Relaxed structures: P63/mmc Ta4AlC3(0001) on Fm-3m CaSe(100)

15 cells of Ta4AlC3(0001) on 7 of CaSe(100), with [1-210] along [01-3]; the film is strained by +0.5% and −3.3% in the plane and +1.6% along its normal. The learned potential PET-MAD placed the film on the substrate, for up to three pairs of terminations. DFT then relaxed up to 6 Å on each side of the interface, with the rest of the substrate held and the rest of the film rigid, and the same atoms of each slab alone.

The interface (15 Al, 45 C, 49 Ca, 49 Se and 60 Ta atoms), relaxed in r2SCAN+rVV10:
218
Lattice="4.1864 8.3727 0 -12.5591 4.1864 0 0 0 44.8" pbc="T T F"
Se -6.279 2.092 7.154
Se -2.093 2.092 7.154
Se -10.466 6.279 7.154
Se -6.279 6.279 7.154
Se -2.093 6.279 7.154
Se 2.094 6.279 7.154
Se -6.279 10.465 7.154
Ca 0.001 -0.001 7.266
Ca -8.372 4.185 7.266
Ca -4.186 4.185 7.266
Ca 0.001 4.185 7.266
Ca -8.372 8.372 7.266
Ca -4.186 8.372 7.266
Ca 0.001 8.372 7.266
Ca -6.279 2.093 10.12
Ca -2.093 2.093 10.12
Ca -10.465 6.279 10.12
Ca -6.279 6.279 10.12
Ca -2.093 6.279 10.12
Ca 2.094 6.279 10.12
Ca -6.279 10.466 10.12
Se -8.374 4.186 10.161
Se -4.188 4.186 10.161
Se -0.002 4.186 10.161
Se -8.374 8.372 10.161
Se -4.188 8.372 10.161
Se -0.002 8.372 10.161
Se 4.185 8.372 10.161
Ca 0 0 13.098
Se -6.28 2.093 13.098
Se -2.093 2.093 13.098
Ca -8.373 4.186 13.098
Ca -4.186 4.186 13.098
Ca 0 4.186 13.098
Se -10.466 6.279 13.098
Se -6.279 6.279 13.098
Se -2.093 6.279 13.098
Se 2.093 6.279 13.098
Ca -8.373 8.373 13.098
Ca -4.186 8.373 13.098
Ca 0 8.373 13.098
Se -6.279 10.466 13.098
Se 0 0 16.059
Ca -6.28 2.093 16.059
Ca -2.093 2.093 16.059
Se -8.373 4.186 16.059
Se -4.186 4.186 16.059
Se 0 4.186 16.059
Ca -10.466 6.279 16.059
Ca -6.279 6.279 16.059
Ca -2.093 6.279 16.059
Ca 2.093 6.279 16.059
Se -8.373 8.373 16.059
Se -4.186 8.373 16.059
Se 0 8.373 16.059
Ca -6.279 10.466 16.059
Ca 0 0 19.019
Se -6.28 2.093 19.019
Se -2.093 2.093 19.019
Ca -8.373 4.186 19.019
Ca -4.186 4.186 19.019
Ca 0 4.186 19.019
Se -10.466 6.279 19.019
Se -6.279 6.279 19.019
Se -2.093 6.279 19.019
Se 2.093 6.279 19.019
Ca -8.373 8.373 19.019
Ca -4.186 8.373 19.019
Ca 0 8.373 19.019
Se -6.279 10.466 19.019
Se 0.019 4.225 21.918
Ca -6.289 6.29 21.941
Ca -2.069 6.255 21.94
Se -8.371 8.353 21.936
Se -8.364 12.546 21.926
Ca -2.053 2.095 21.974
Se -8.323 4.179 21.984
Se -4.202 4.216 22
Ca -10.464 6.261 21.973
Ca 2.12 6.296 22.003
Se -4.147 8.321 21.993
Se -0.015 8.358 21.973
Ca -6.286 10.451 21.977
Ca -2.088 10.458 21.991
Se -2.006 2.139 24.804
Ca 0.127 4.04 24.8
Se -6.318 10.36 24.804
Ca -8.409 4.1 24.915
Ca -4.168 4.095 24.915
Ca -12.508 4.219 24.896
Se -10.411 6.271 24.857
Ca -8.44 8.446 24.856
Ca -4.181 8.442 24.912
Ca 0.037 8.459 24.861
Se 2.051 6.385 25.166
Se -2.064 10.433 25.188
Se -1.934 6.077 25.54
Se -6.296 6.337 25.567
Ta -4.656 2.093 27.733
Ta -1.565 2.36 27.654
Ta -11.02 6.823 27.693
Ta -9.648 9.651 27.743
Ta -6.555 9.978 27.673
Ta -3.475 10.2 27.747
Ta -6.305 4.655 27.79
Ta -3.207 4.894 27.821
Ta -0.194 5.164 27.786
Ta -7.936 7.115 27.792
Ta -4.907 7.406 27.819
Ta -1.832 7.666 27.78
Ta 1.274 7.931 27.796
Ta -9.377 4.344 27.876
Ta -8.222 12.436 27.915
C -6.204 2.843 28.938
C -3.149 3.099 28.926
C -0.077 3.383 28.921
C 1.312 6.171 28.941
C -9.565 7.868 28.936
C -6.493 8.172 28.927
C -1.482 0.628 28.974
C -10.953 5.116 29.007
C -7.877 5.367 29.005
C -4.816 5.633 28.979
C -1.738 5.929 28.982
C -3.418 8.433 28.979
C -0.342 8.695 28.963
C -8.163 10.625 28.968
C -5.088 10.927 28.96
Ta -3.053 1.363 30.239
Ta -4.742 3.852 30.245
Ta -1.668 4.14 30.245
Ta 1.416 4.43 30.235
Ta -8.065 8.891 30.235
Ta -5.024 9.173 30.241
Ta 0.005 1.645 30.264
Ta -7.792 3.579 30.26
Ta -9.48 6.104 30.271
Ta -6.403 6.375 30.29
Ta -3.338 6.651 30.274
Ta -0.26 6.924 30.272
Ta 2.791 7.194 30.273
Ta -1.943 9.453 30.259
Ta -6.69 11.675 30.285
C -4.656 2.092 31.612
C -1.594 2.373 31.609
C -9.395 4.329 31.616
C -6.323 4.606 31.617
C -3.255 4.881 31.615
C -0.189 5.158 31.611
C -11.076 6.842 31.61
C -7.998 7.121 31.619
C -4.929 7.403 31.616
C -1.86 7.676 31.61
C 1.207 7.958 31.613
C -9.678 9.622 31.61
C -6.606 9.905 31.615
C -3.534 10.183 31.612
C -8.286 12.423 31.616
Ta -1.503 0.601 32.945
Ta -6.248 2.834 32.945
Ta -3.178 3.113 32.945
Ta -0.108 3.392 32.945
Ta -10.993 5.067 32.945
Ta -7.923 5.346 32.945
Ta -4.853 5.625 32.945
Ta -1.783 5.904 32.945
Ta 1.287 6.183 32.945
Ta -9.597 7.858 32.945
Ta -6.527 8.137 32.945
Ta -3.457 8.416 32.945
Ta -0.387 8.695 32.945
Ta -8.202 10.649 32.945
Ta -5.132 10.928 32.945
C -3.097 1.345 34.247
C -0.027 1.624 34.247
C -7.841 3.578 34.247
C -4.771 3.857 34.247
C -1.701 4.136 34.247
C 1.369 4.415 34.247
C -9.516 6.09 34.247
C -6.446 6.369 34.247
C -3.376 6.648 34.247
C -0.306 6.927 34.247
C 2.764 7.206 34.247
C -8.12 8.88 34.247
C -5.05 9.159 34.247
C -1.98 9.439 34.247
C -6.725 11.671 34.247
Ta -4.697 2.086 35.471
Ta -1.627 2.365 35.471
Ta -9.441 4.319 35.471
Ta -6.371 4.598 35.471
Ta -3.301 4.877 35.471
Ta -0.231 5.156 35.471
Ta -11.116 6.831 35.471
Ta -8.046 7.11 35.471
Ta -4.976 7.389 35.471
Ta -1.906 7.668 35.471
Ta 1.164 7.947 35.471
Ta -9.72 9.622 35.471
Ta -6.65 9.901 35.471
Ta -3.58 10.18 35.471
Ta -8.325 12.413 35.471
Al -1.542 0.588 37.683
Al -6.287 2.82 37.683
Al -3.217 3.099 37.683
Al -0.147 3.379 37.683
Al -11.031 5.053 37.683
Al -7.961 5.332 37.683
Al -4.891 5.611 37.683
Al -1.821 5.89 37.683
Al 1.248 6.17 37.683
Al -9.636 7.844 37.683
Al -6.566 8.123 37.683
Al -3.496 8.402 37.683
Al -0.426 8.681 37.683
Al -8.241 10.635 37.683
Al -5.171 10.914 37.683

The strained slab of P63/mmc Ta4AlC3(0001) alone (15 Al, 45 C and 60 Ta atoms), relaxed in r2SCAN+rVV10:
120
Lattice="4.1864 8.3727 0 -12.5591 4.1864 0 0 0 23.04" pbc="T T F"
Ta -4.598 2.075 6.596
Ta -1.528 2.354 6.596
Ta -9.343 4.308 6.596
Ta -6.273 4.587 6.596
Ta -3.203 4.866 6.596
Ta -0.133 5.145 6.596
Ta -11.018 6.82 6.596
Ta -7.948 7.099 6.596
Ta -4.878 7.378 6.596
Ta -1.808 7.657 6.596
Ta 1.262 7.936 6.596
Ta -9.622 9.611 6.596
Ta -6.552 9.89 6.596
Ta -3.482 10.169 6.596
Ta -8.227 12.402 6.596
C -1.449 0.586 7.763
C -6.194 2.818 7.763
C -3.124 3.098 7.763
C -0.054 3.377 7.763
C -10.939 5.051 7.763
C -7.869 5.33 7.763
C -4.799 5.609 7.763
C -1.729 5.888 7.763
C 1.341 6.168 7.763
C -9.543 7.842 7.763
C -6.473 8.121 7.763
C -3.403 8.4 7.763
C -0.333 8.679 7.763
C -8.148 10.633 7.763
C -5.078 10.912 7.763
Ta -3.044 1.329 9.067
Ta 0.026 1.608 9.067
Ta -7.789 3.561 9.067
Ta -4.719 3.84 9.067
Ta -1.649 4.12 9.067
Ta 1.421 4.399 9.067
Ta -9.464 6.073 9.067
Ta -6.394 6.352 9.067
Ta -3.324 6.631 9.067
Ta -0.254 6.91 9.067
Ta 2.816 7.19 9.067
Ta -8.068 8.864 9.067
Ta -4.998 9.143 9.067
Ta -1.928 9.422 9.067
Ta -6.673 11.655 9.067
C -4.637 2.071 10.423
C -1.567 2.35 10.423
C -9.382 4.303 10.423
C -6.312 4.583 10.423
C -3.242 4.862 10.423
C -0.172 5.141 10.423
C -11.056 6.815 10.423
C -7.986 7.094 10.423
C -4.916 7.373 10.423
C -1.846 7.653 10.423
C 1.224 7.932 10.423
C -9.661 9.606 10.423
C -6.591 9.885 10.423
C -3.521 10.164 10.423
C -8.265 12.397 10.423
Ta -1.486 0.58 11.75
Ta -6.231 2.812 11.75
Ta -3.161 3.091 11.75
Ta -0.091 3.37 11.75
Ta -10.975 5.045 11.75
Ta -7.905 5.324 11.75
Ta -4.835 5.603 11.75
Ta -1.765 5.882 11.75
Ta 1.305 6.161 11.75
Ta -9.58 7.836 11.75
Ta -6.51 8.115 11.75
Ta -3.44 8.394 11.75
Ta -0.37 8.673 11.75
Ta -8.184 10.627 11.75
Ta -5.114 10.906 11.75
C -3.079 1.323 13.053
C -0.009 1.602 13.053
C -7.824 3.556 13.053
C -4.754 3.835 13.053
C -1.684 4.114 13.053
C 1.386 4.393 13.053
C -9.498 6.068 13.053
C -6.428 6.347 13.053
C -3.358 6.626 13.053
C -0.289 6.905 13.053
C 2.781 7.184 13.053
C -8.103 8.859 13.053
C -5.033 9.138 13.053
C -1.963 9.417 13.053
C -6.708 11.65 13.053
Ta -4.679 2.065 14.276
Ta -1.61 2.344 14.276
Ta -9.424 4.297 14.276
Ta -6.354 4.577 14.276
Ta -3.284 4.856 14.276
Ta -0.214 5.135 14.276
Ta -11.099 6.809 14.276
Ta -8.029 7.088 14.276
Ta -4.959 7.367 14.276
Ta -1.889 7.646 14.276
Ta 1.181 7.926 14.276
Ta -9.703 9.6 14.276
Ta -6.633 9.879 14.276
Ta -3.563 10.158 14.276
Ta -8.308 12.391 14.276
Al -1.525 0.566 16.489
Al -6.27 2.799 16.489
Al -3.2 3.078 16.489
Al -0.13 3.357 16.489
Al -11.014 5.031 16.489
Al -7.944 5.311 16.489
Al -4.874 5.59 16.489
Al -1.804 5.869 16.489
Al 1.266 6.148 16.489
Al -9.619 7.822 16.489
Al -6.549 8.101 16.489
Al -3.479 8.38 16.489
Al -0.409 8.66 16.489
Al -8.223 10.613 16.489
Al -5.153 10.892 16.489

The interface (15 Al, 45 C, 49 Ca, 49 Se and 60 Ta atoms), relaxed in r2SCAN+rVV10:
218
Lattice="4.1864 8.3727 0 -12.5591 4.1864 0 0 0 44.8" pbc="T T F"
Se -6.279 2.092 7.113
Se -2.093 2.092 7.113
Se -10.466 6.279 7.113
Se -6.279 6.279 7.113
Se -2.093 6.279 7.113
Se 2.094 6.279 7.113
Se -6.279 10.465 7.113
Ca 0.001 -0.001 7.225
Ca -8.372 4.185 7.225
Ca -4.186 4.185 7.225
Ca 0.001 4.185 7.225
Ca -8.372 8.372 7.225
Ca -4.186 8.372 7.225
Ca 0.001 8.372 7.225
Ca -6.279 2.093 10.079
Ca -2.093 2.093 10.079
Se -8.374 4.186 10.12
Se -4.188 4.186 10.12
Se -0.002 4.186 10.12
Ca -10.465 6.279 10.079
Ca -6.279 6.279 10.079
Ca -2.093 6.279 10.079
Ca 2.094 6.279 10.079
Se -8.374 8.372 10.12
Se -4.188 8.372 10.12
Se -0.002 8.372 10.12
Se 4.185 8.372 10.12
Ca -6.279 10.466 10.079
Ca 0 0 13.058
Se -6.28 2.093 13.058
Se -2.093 2.093 13.058
Ca -8.373 4.186 13.058
Ca -4.186 4.186 13.058
Ca 0 4.186 13.058
Se -10.466 6.279 13.058
Se -6.279 6.279 13.058
Se -2.093 6.279 13.058
Se 2.093 6.279 13.058
Ca -8.373 8.373 13.058
Ca -4.186 8.373 13.058
Ca 0 8.373 13.058
Se -6.279 10.466 13.058
Se 0 0 16.018
Ca -6.28 2.093 16.018
Ca -2.093 2.093 16.018
Se -8.373 4.186 16.018
Se -4.186 4.186 16.018
Se 0 4.186 16.018
Ca -10.466 6.279 16.018
Ca -6.279 6.279 16.018
Ca -2.093 6.279 16.018
Ca 2.093 6.279 16.018
Se -8.373 8.373 16.018
Se -4.186 8.373 16.018
Se 0 8.373 16.018
Ca -6.279 10.466 16.018
Ca 0 0 18.978
Se -6.28 2.093 18.978
Se -2.093 2.093 18.978
Ca -8.373 4.186 18.978
Ca -4.186 4.186 18.978
Ca 0 4.186 18.978
Se -10.466 6.279 18.978
Se -6.279 6.279 18.978
Se -2.093 6.279 18.978
Se 2.093 6.279 18.978
Ca -8.373 8.373 18.978
Ca -4.186 8.373 18.978
Ca 0 8.373 18.978
Se -6.279 10.466 18.978
Ca -2.078 2.114 21.933
Se -12.533 4.221 21.906
Se -8.357 4.172 21.942
Se -4.22 4.179 21.935
Se 0.026 4.202 21.919
Ca -10.455 6.293 21.95
Ca -6.291 6.275 21.947
Ca -2.088 6.294 21.909
Ca 2.117 6.299 21.928
Se -8.37 8.357 21.901
Se -4.204 8.379 21.917
Se 0.014 8.396 21.902
Ca -2.091 10.436 21.948
Ca -6.293 10.469 21.929
Ca -0.005 0.023 24.832
Ca -4.1 4.222 24.845
Ca -0.01 4.278 24.848
Se -2.096 6.364 24.782
Ca -4.245 8.325 24.836
Ca 0.094 8.346 24.823
Ca -8.363 8.379 24.824
Se -2.065 2.14 24.872
Ca -8.431 4.14 24.857
Se 2.175 6.304 24.862
Se -6.31 10.458 24.87
Se -6.342 6.216 25.013
Se -10.448 6.327 25.078
Se -2.076 10.334 25.21
Al -6.641 6.712 27.728
Al -9.632 6.35 27.758
Al 2.614 7.426 27.803
Al -2.192 9.787 27.842
Al -3.311 1.245 27.895
Al -0.216 1.491 27.878
Al -8.249 3.837 27.894
Al -4.721 4.168 27.902
Al -1.924 4.385 27.866
Al 0.911 4.644 27.898
Al -3.683 6.846 27.865
Al -0.342 7.132 27.862
Al -8.355 8.878 27.904
Al -5.205 9.163 27.917
Al -6.956 11.871 27.857
Ta -1.701 0.768 30.135
Ta -6.45 3.052 30.07
Ta -3.374 3.277 30.125
Ta -0.324 3.546 30.128
Ta -11.175 5.247 30.101
Ta -8.118 5.563 30.102
Ta -5.05 5.838 30.109
Ta -1.98 6.081 30.08
Ta 1.086 6.371 30.117
Ta -9.823 8.04 30.112
Ta -6.718 8.325 30.139
Ta -3.633 8.616 30.142
Ta -0.602 8.882 30.136
Ta -8.409 10.822 30.09
Ta -5.337 11.1 30.109
C -0.099 0.035 31.335
C -4.863 2.287 31.322
C -1.787 2.537 31.342
C 1.276 2.821 31.329
C -9.586 4.507 31.325
C -6.532 4.795 31.317
C -3.461 5.067 31.322
C -0.394 5.338 31.327
C 2.683 5.62 31.327
C -8.215 7.313 31.335
C -5.118 7.591 31.346
C -2.059 7.838 31.333
C 0.993 8.133 31.347
C -6.818 10.087 31.331
C -3.729 10.391 31.323
Ta -3.272 1.532 32.626
Ta -0.194 1.809 32.622
Ta -8.008 3.763 32.611
Ta -4.941 4.044 32.611
Ta -1.871 4.322 32.618
Ta 1.197 4.596 32.617
Ta -9.682 6.277 32.618
Ta -6.616 6.558 32.623
Ta -3.54 6.831 32.621
Ta -0.479 7.107 32.624
Ta 2.596 7.389 32.624
Ta -8.291 9.069 32.618
Ta -5.212 9.354 32.628
Ta -2.146 9.638 32.615
Ta -6.894 11.855 32.616
C -1.671 0.79 33.96
C -6.415 3.023 33.96
C -3.345 3.302 33.96
C -0.275 3.581 33.96
C -11.16 5.255 33.96
C -8.09 5.535 33.96
C -5.02 5.814 33.96
C -1.95 6.093 33.96
C 1.12 6.372 33.96
C -9.764 8.046 33.96
C -6.694 8.325 33.96
C -3.624 8.605 33.96
C -0.554 8.884 33.96
C -8.369 10.837 33.96
C -5.299 11.116 33.96
Ta -0.066 0.053 35.3
Ta -4.81 2.285 35.3
Ta -1.74 2.565 35.3
Ta 1.33 2.844 35.3
Ta -9.555 4.518 35.3
Ta -6.485 4.797 35.3
Ta -3.415 5.076 35.3
Ta -0.345 5.356 35.3
Ta 2.725 5.635 35.3
Ta -8.159 7.309 35.3
Ta -5.089 7.588 35.3
Ta -2.019 7.867 35.3
Ta 1.051 8.146 35.3
Ta -6.764 10.1 35.3
Ta -3.694 10.379 35.3
C -3.222 1.544 36.598
C -0.152 1.823 36.598
C -7.966 3.777 36.598
C -4.896 4.056 36.598
C -1.826 4.335 36.598
C 1.244 4.614 36.598
C -9.641 6.289 36.598
C -6.571 6.568 36.598
C -3.501 6.847 36.598
C -0.431 7.126 36.598
C 2.639 7.405 36.598
C -8.245 9.08 36.598
C -5.175 9.359 36.598
C -2.105 9.638 36.598
C -6.85 11.871 36.598
Ta -1.631 0.805 37.824
Ta -6.376 3.038 37.824
Ta -3.306 3.317 37.824
Ta -0.236 3.596 37.824
Ta -11.12 5.271 37.824
Ta -8.05 5.55 37.824
Ta -4.98 5.829 37.824
Ta -1.91 6.108 37.824
Ta 1.16 6.387 37.824
Ta -9.725 8.061 37.824
Ta -6.655 8.341 37.824
Ta -3.585 8.62 37.824
Ta -0.515 8.899 37.824
Ta -8.329 10.852 37.824
Ta -5.259 11.131 37.824

The strained slab of P63/mmc Ta4AlC3(0001) alone (15 Al, 45 C and 60 Ta atoms), relaxed in r2SCAN+rVV10:
120
Lattice="4.1864 8.3727 0 -12.5591 4.1864 0 0 0 23.04" pbc="T T F"
Al -3.27 1.546 6.511
Al -0.201 1.825 6.511
Al -8.015 3.78 6.511
Al -4.945 4.058 6.511
Al -1.875 4.338 6.511
Al 1.195 4.617 6.511
Al -9.69 6.291 6.511
Al -6.619 6.57 6.511
Al -3.55 6.849 6.511
Al -0.479 7.128 6.511
Al 2.591 7.408 6.511
Al -8.294 9.082 6.511
Al -5.224 9.361 6.511
Al -2.154 9.64 6.511
Al -6.899 11.873 6.511
Ta -1.675 0.806 8.778
Ta -6.42 3.039 8.778
Ta -3.35 3.318 8.777
Ta -0.28 3.597 8.778
Ta -11.164 5.272 8.778
Ta -8.094 5.551 8.778
Ta -5.024 5.83 8.778
Ta -1.954 6.109 8.778
Ta 1.116 6.388 8.778
Ta -9.769 8.062 8.777
Ta -6.699 8.341 8.778
Ta -3.629 8.621 8.778
Ta -0.559 8.9 8.778
Ta -8.373 10.853 8.778
Ta -5.303 11.133 8.778
C -0.081 0.062 9.997
C -4.826 2.295 9.997
C -1.756 2.574 9.997
C 1.314 2.853 9.997
C -9.571 4.528 9.997
C -6.501 4.807 9.997
C -3.431 5.086 9.997
C -0.361 5.365 9.997
C 2.709 5.644 9.997
C -8.175 7.319 9.997
C -5.105 7.598 9.997
C -2.035 7.877 9.997
C 1.035 8.156 9.997
C -6.78 10.11 9.997
C -3.71 10.389 9.997
Ta -3.235 1.551 11.287
Ta -0.165 1.83 11.287
Ta -7.979 3.784 11.287
Ta -4.909 4.063 11.287
Ta -1.839 4.342 11.287
Ta 1.23 4.621 11.287
Ta -9.654 6.296 11.287
Ta -6.584 6.575 11.287
Ta -3.514 6.854 11.287
Ta -0.444 7.133 11.287
Ta 2.626 7.412 11.287
Ta -8.258 9.087 11.287
Ta -5.189 9.366 11.287
Ta -2.118 9.645 11.287
Ta -6.863 11.878 11.287
C -1.641 0.81 12.625
C -6.385 3.043 12.625
C -3.315 3.322 12.625
C -0.245 3.601 12.625
C -11.13 5.275 12.625
C -8.06 5.554 12.625
C -4.99 5.833 12.625
C -1.92 6.113 12.625
C 1.15 6.392 12.625
C -9.735 8.066 12.625
C -6.665 8.345 12.625
C -3.595 8.624 12.625
C -0.525 8.903 12.625
C -8.339 10.857 12.625
C -5.269 11.136 12.625
Ta -0.036 0.073 13.965
Ta -4.78 2.305 13.965
Ta -1.71 2.584 13.965
Ta 1.359 2.864 13.965
Ta -9.525 4.538 13.965
Ta -6.455 4.817 13.965
Ta -3.385 5.096 13.965
Ta -0.315 5.375 13.965
Ta 2.755 5.654 13.965
Ta -8.13 7.329 13.965
Ta -5.06 7.608 13.965
Ta -1.99 7.887 13.965
Ta 1.08 8.166 13.965
Ta -6.734 10.12 13.965
Ta -3.664 10.399 13.965
C -3.192 1.564 15.263
C -0.122 1.843 15.263
C -7.937 3.797 15.263
C -4.867 4.076 15.263
C -1.797 4.355 15.263
C 1.273 4.634 15.263
C -9.611 6.309 15.263
C -6.541 6.588 15.263
C -3.471 6.867 15.263
C -0.401 7.146 15.263
C 2.669 7.425 15.263
C -8.216 9.1 15.263
C -5.146 9.379 15.263
C -2.076 9.658 15.263
C -6.82 11.89 15.263
Ta -1.601 0.825 16.489
Ta -6.346 3.058 16.489
Ta -3.276 3.337 16.489
Ta -0.206 3.616 16.489
Ta -11.091 5.29 16.489
Ta -8.021 5.569 16.489
Ta -4.951 5.848 16.489
Ta -1.881 6.128 16.489
Ta 1.189 6.407 16.489
Ta -9.695 8.081 16.489
Ta -6.625 8.36 16.489
Ta -3.555 8.639 16.489
Ta -0.485 8.918 16.489
Ta -8.3 10.872 16.489
Ta -5.23 11.151 16.489
